Relaxed structures: Pm-3m KHgF3(100) on Fm-3m CsH(100)

1 cell of KHgF3(100) on 1 of CsH(100), with [001] along [011]; the film is strained by −1.0% and −1.0% in the plane and +1.0% along its normal. The learned potential PET-MAD placed the film on the substrate, for up to three pairs of terminations. DFT then relaxed up to 6 Å on each side of the interface, with the rest of the substrate held and the rest of the film rigid, and the same atoms of each slab alone.

The interface (6 Cs, 15 F, 6 H, 5 Hg and 5 K atoms), relaxed in r2SCAN+rVV10:
37
Lattice="4.4652 0 0 0 4.4652 0 0 0 51.2" pbc="T T F"
Cs 2.232 2.231 6.743
H 4.46 4.459 6.808
Cs 0.012 0.009 9.898
H 2.224 2.231 9.884
H 0 0 13.063
Cs 2.233 2.233 13.063
Cs 0 0 16.221
H 2.233 2.233 16.221
Cs 2.215 2.188 19.344
H 4.442 4.417 19.361
H 2.192 2.172 22.37
Cs 4.425 4.404 22.735
Hg 2.191 2.171 24.062
F 4.424 2.167 24.669
F 2.196 4.405 24.669
F 2.2 2.182 26.286
K 4.38 4.368 26.538
Hg 2.158 2.143 28.544
F 4.39 2.143 28.544
F 2.158 4.375 28.544
F 2.158 2.143 30.822
K 4.39 4.375 30.822
Hg 2.158 2.143 33.101
F 4.39 2.143 33.101
F 2.158 4.375 33.101
F 2.158 2.143 35.379
K 4.39 4.375 35.379
Hg 2.158 2.143 37.658
F 4.39 2.143 37.658
F 2.158 4.375 37.658
K 4.379 4.361 39.806
F 2.168 2.156 39.924
F 4.379 2.105 42.042
F 2.113 4.371 42.03
Hg 2.148 2.141 42.207
K 4.375 4.367 43.857
F 2.131 2.149 44.419

The strained slab of Pm-3m KHgF3(100) alone (15 F, 5 Hg and 5 K atoms), relaxed in r2SCAN+rVV10:
25
Lattice="4.4652 0 0 0 4.4652 0 0 0 33.6" pbc="T T F"
F 4.178 2.138 6.547
Hg 1.93 2.139 6.733
F 1.836 4.372 7.07
F 2.531 2.14 8.923
K 4.075 4.373 8.911
Hg 2.156 2.138 11.174
F 4.388 2.138 11.174
F 2.156 4.371 11.174
F 2.156 2.138 13.453
K 4.388 4.371 13.453
Hg 2.156 2.138 15.731
F 4.388 2.138 15.731
F 2.156 4.371 15.731
F 2.156 2.138 18.009
K 4.388 4.371 18.009
Hg 2.156 2.138 20.288
F 4.388 2.138 20.288
F 2.156 4.371 20.288
K 4.378 4.356 22.437
F 2.167 2.152 22.554
F 4.377 2.1 24.672
F 2.111 4.366 24.66
Hg 2.146 2.136 24.838
K 4.373 4.363 26.488
F 2.129 2.144 27.05

The interface (6 Cs, 15 F, 6 H, 5 Hg and 5 K atoms), relaxed in r2SCAN+rVV10:
37
Lattice="4.4652 0 0 0 4.4652 0 0 0 51.84" pbc="T T F"
Cs 2.232 2.231 6.553
H 4.46 4.459 6.618
Cs 0.012 0.009 9.707
H 2.224 2.231 9.693
H 0 0 12.873
Cs 2.233 2.233 12.873
Cs 0 0 16.03
H 2.233 2.233 16.03
Cs 2.269 2.181 19.236
H 0.038 4.412 19.185
Cs 0.027 4.375 22.384
H 2.296 2.142 22.45
F 0.974 4.371 25.059
K 2.276 2.126 25.322
F 0.003 2.173 26.749
Hg 0.252 4.415 27.187
F 2.503 0.251 27.7
F 0.318 3.654 29.312
K 2.57 2.196 29.513
F 0.339 1.935 31.549
Hg 0.339 4.167 31.549
F 2.571 4.167 31.549
K 2.571 1.935 33.828
F 0.339 4.167 33.828
F 0.339 1.935 36.106
Hg 0.339 4.167 36.106
F 2.571 4.167 36.106
K 2.571 1.935 38.385
F 0.339 4.167 38.385
F 0.339 1.935 40.663
Hg 0.339 4.167 40.663
F 2.571 4.167 40.663
F 0.339 4.164 42.928
K 2.564 1.921 43.045
F 0.324 1.924 45.119
F 2.559 4.151 45.081
Hg 0.327 4.158 45.219

The strained slab of Pm-3m KHgF3(100) alone (15 F, 5 Hg and 5 K atoms), relaxed in r2SCAN+rVV10:
25
Lattice="4.4652 0 0 0 4.4652 0 0 0 33.6" pbc="T T F"
F 0.509 0.328 6.741
K 2.727 1.584 7.044
F 2.793 3.768 8.456
Hg 0.565 4.038 8.834
F 0.877 1.826 9.368
F 4.345 4.106 10.996
K 2.871 1.898 11.145
F 0.359 1.908 13.239
Hg 0.359 4.141 13.239
F 2.591 4.141 13.239
K 2.591 1.908 15.518
F 0.359 4.141 15.518
F 0.359 1.908 17.796
Hg 0.359 4.141 17.796
F 2.591 4.141 17.796
K 2.591 1.908 20.075
F 0.359 4.141 20.075
F 0.359 1.908 22.353
Hg 0.359 4.141 22.353
F 2.591 4.141 22.353
F 0.359 4.138 24.618
K 2.585 1.894 24.735
F 0.345 1.897 26.809
F 2.58 4.125 26.771
Hg 0.347 4.132 26.91
